Relaxed surfaces of In2Sr2SnS7 (P21/m)

Miller indices refer to the conventional cell with roughly a = 11.6 Å, b = 3.9 Å, c = 13.2 Å, beta = 105.8°. A slab's termination, or an adsorbate's site, needn't be the most stable one. Unless it was free, the lattice is the bulk crystal's, which may come from another functional.

A (101) slab (8 In, 28 S, 4 Sn and 8 Sr atoms), relaxed in r2SCAN+rVV10 with the first 23 atoms held:
48
Lattice="3.864 0 0 0 19.4874 0 0 0 30.7433" pbc="T T F"
S 2.898 0.612 11.954
Sn 2.898 9.53 12.153
S 2.898 4.773 12.501
S 0.966 14.087 12.68
S 0.966 8.019 12.859
Sr 0.966 2.73 13.258
In 2.898 15.719 13.554
S 0.966 17.448 14.131
S 2.898 10.977 14.21
In 0.966 12.706 14.787
Sr 2.898 6.208 15.082
S 2.898 0.919 15.482
S 2.898 14.338 15.661
S 0.966 4.165 15.84
Sn 0.966 18.895 16.188
S 0.966 8.326 16.386
In 2.898 10.093 16.811
S 0.966 11.78 17.165
S 2.898 17.339 17.261
Sr 2.898 3.08 17.685
Sr 0.966 14.795 18.038
S 0.966 0.536 18.463
S 2.898 6.096 18.558
S 2.898 11.342 7.897
Sr 2.898 16.841 8.273
S 0.966 14.815 8.493
Sn 0.966 9.969 8.787
S 0.966 19.107 8.931
S 0.966 3.083 9.429
In 2.898 1.48 9.579
S 2.898 8.209 9.854
Sr 2.898 13.568 10.23
Sr 0.966 5.847 10.736
S 0.966 11.049 11.048
S 2.898 16.688 11.166
In 0.966 18.357 11.547
In 0.966 7.633 19.093
S 2.898 9.523 19.378
Sn 2.898 18.463 19.637
S 2.898 13.603 19.803
S 0.966 3.631 19.915
Sr 0.966 11.616 20.196
S 0.966 16.988 20.27
In 2.898 5.26 21.112
S 0.966 6.897 21.578
S 2.898 0.443 21.665
In 0.966 2.192 21.922
S 2.898 3.558 23.038

A (102) slab (12 In, 42 S, 6 Sn and 12 Sr atoms), relaxed in r2SCAN+rVV10 with the first 26 atoms held:
72
Lattice="3.864 0 0 0 29.368 0 0 0 29.6077" pbc="T T F"
S 2.898 7.981 12.11
S 0.966 10.881 12.599
Sr 2.898 26.027 12.8
S 0.966 2.576 13.415
S 0.966 14.188 13.393
In 2.898 0.855 13.496
Sr 0.966 5.714 13.502
S 0.966 28.405 13.53
In 2.898 15.987 13.828
Sn 2.898 9.645 14.028
S 0.966 17.806 13.953
S 0.966 24.24 14.047
S 2.898 21.009 14.516
S 0.966 8.359 15.092
S 2.898 5.128 15.56
Sn 0.966 19.723 15.579
S 2.898 11.562 15.655
In 0.966 13.381 15.779
S 2.898 0.963 16.078
Sr 2.898 23.654 16.105
In 0.966 28.513 16.111
S 2.898 15.18 16.215
S 2.898 26.792 16.192
Sr 0.966 3.341 16.808
S 2.898 18.487 17.009
S 0.966 21.387 17.497
S 0.966 29.063 7.592
S 0.966 21.548 7.821
S 0.966 3.858 8.445
Sr 2.898 15.744 8.437
S 0.966 18.14 8.49
In 2.898 20.112 8.574
S 0.966 7.247 8.976
Sr 0.966 24.291 8.965
In 2.898 5.498 9.11
Sn 2.898 28.558 9.128
S 0.966 13.902 9.201
S 2.898 10.416 9.557
S 0.966 26.991 10.205
Sn 0.966 9.179 10.571
S 2.898 1.056 10.741
In 0.966 2.918 10.812
S 2.898 23.695 10.804
S 2.898 19.928 11.1
Sr 2.898 13.01 11.154
In 0.966 18.086 11.151
S 2.898 16.395 11.286
S 2.898 4.632 11.446
Sr 0.966 22.042 12.252
Sr 2.898 7.326 17.355
S 0.966 24.736 18.162
S 0.966 12.973 18.322
S 0.966 9.44 18.508
In 2.898 11.282 18.456
Sr 0.966 16.358 18.454
S 0.966 5.673 18.804
In 2.898 26.45 18.796
S 0.966 28.312 18.866
Sn 2.898 20.189 19.037
S 2.898 2.377 19.402
S 0.966 18.952 20.051
S 2.898 15.466 20.406
Sn 0.966 0.81 20.48
In 0.966 23.87 20.497
Sr 2.898 5.077 20.643
S 2.898 22.121 20.632
In 0.966 9.256 21.034
S 2.898 11.229 21.117
Sr 0.966 13.624 21.171
S 2.898 25.51 21.162
S 2.898 7.82 21.787
S 2.898 0.305 22.015
